Relaxed crystal structures

Zn2InSbN4 (Pmn21), relaxed in r2SCAN+rVV10:
{"group": "Pmn2_1", "cell": {"a": 6.769, "b": 5.78, "c": 5.462}, "sites": [["Zn", "4b", 0.2503, 0.3312, 0], ["In", "2a", 0, 0.8278, 0.0001], ["Sb", "2a", 0, 0.176, 0.5023], ["N", "4b", 0.2369, 0.3398, 0.373], ["N", "2a", 0, 0.8446, 0.3958], ["N", "2a", 0, 0.1814, 0.8679]]}

NaIn2SbN4 (Pmn21), relaxed in r2SCAN+rVV10:
{"group": "Pmn2_1", "cell": {"a": 7.313, "b": 5.957, "c": 5.652}, "sites": [["In", "4b", 0.2524, 0.3267, 0], ["Na", "2a", 0, 0.8314, -0.0108], ["Sb", "2a", 0, 0.1803, 0.5013], ["N", "4b", 0.2218, 0.3322, 0.379], ["N", "2a", 0, 0.8563, 0.4139], ["N", "2a", 0, 0.2111, 0.8516]]}

LiIn2SbN4 (Pmn21), relaxed in r2SCAN+rVV10:
{"group": "Pmn2_1", "cell": {"a": 7.002, "b": 5.907, "c": 5.541}, "sites": [["In", "4b", 0.2522, 0.3265, 0], ["Li", "2a", 0, 0.8389, -0.0013], ["Sb", "2a", 0, 0.1694, 0.5013], ["N", "4b", 0.2378, 0.3236, 0.3898], ["N", "2a", 0, 0.8541, 0.3778], ["N", "2a", 0, 0.1725, 0.8604]]}

In4SbAsP2 (I-42m), relaxed in r2SCAN+rVV10:
{"group": "I-42m", "cell": {"a": 6.089, "c": 12.186}, "sites": [["Sb", "2a", 0, 0, 0], ["As", "2b", 0, 0, 0.5], ["P", "4d", 0, 0.5, 0.25], ["In", "8i", 0.2609, 0.2609, 0.1331]]}

In4SbAsP2 (I-4), relaxed in r2SCAN+rVV10:
{"group": "I-4", "cell": {"a": 6.096, "c": 12.143}, "sites": [["Sb", "2a", 0, 0, 0], ["P", "2b", 0, 0, 0.5], ["As", "2c", 0, 0.5, 0.25], ["P", "2d", 0, 0.5, 0.75], ["In", "8g", 0.2718, 0.2608, 0.1291]]}

In5SbAs2P2 (C2), relaxed in r2SCAN+rVV10:
{"group": "C2", "cell": {"a": 13.578, "b": 6.092, "c": 9.605, "beta": 134.85}, "sites": [["Sb", "2a", 0, 0, 0], ["As", "4c", 0.4018, 0.0013, 0.2071], ["P", "4c", 0.8042, -0.0005, 0.4057], ["In", "4c", 0.2097, 0.273, 0.1089], ["In", "4c", 0.6108, 0.2351, 0.3201], ["In", "2b", 0, 0.2373, 0.5]]}

In4SbAsP2 (C2), relaxed in r2SCAN+rVV10:
{"group": "C2", "cell": {"a": 13.595, "b": 6.095, "c": 12.178, "beta": 116.65}, "sites": [["Sb", "4c", 0.1269, 0, 0.1906], ["P", "4c", 0.1231, 0.5022, 0.4383], ["As", "4c", 0.1229, 0.0011, 0.6839], ["P", "4c", 0.1272, 0.4994, 0.9366], ["In", "2a", 0, 0.2837, 0], ["In", "2b", 0, 0.2636, 0.5], ["In", "4c", -0.0064, 0.7288, 0.2527], ["In", "4c", 0.2558, 0.7355, 0.1185], ["In", "4c", 0.2555, 0.2656, 0.3902]]}

In4SbAsP2 (Pc), relaxed in r2SCAN+rVV10:
{"group": "Pn", "cell": {"a": 8.593, "b": 7.431, "c": 7.064, "beta": 90}, "sites": [["Sb", "2a", 0, 0.8359, 0], ["P", "2a", 0.501, 0.8245, -0.0004], ["As", "2a", 0.2528, 0.3351, -0.0009], ["P", "2a", 0.7489, 0.3318, -0.001], ["In", "2a", 0.0058, 0.845, 0.3971], ["In", "2a", 0.4958, 0.8113, 0.3621], ["In", "2a", 0.2358, 0.3465, 0.3728], ["In", "2a", 0.7653, 0.336, 0.3615]]}
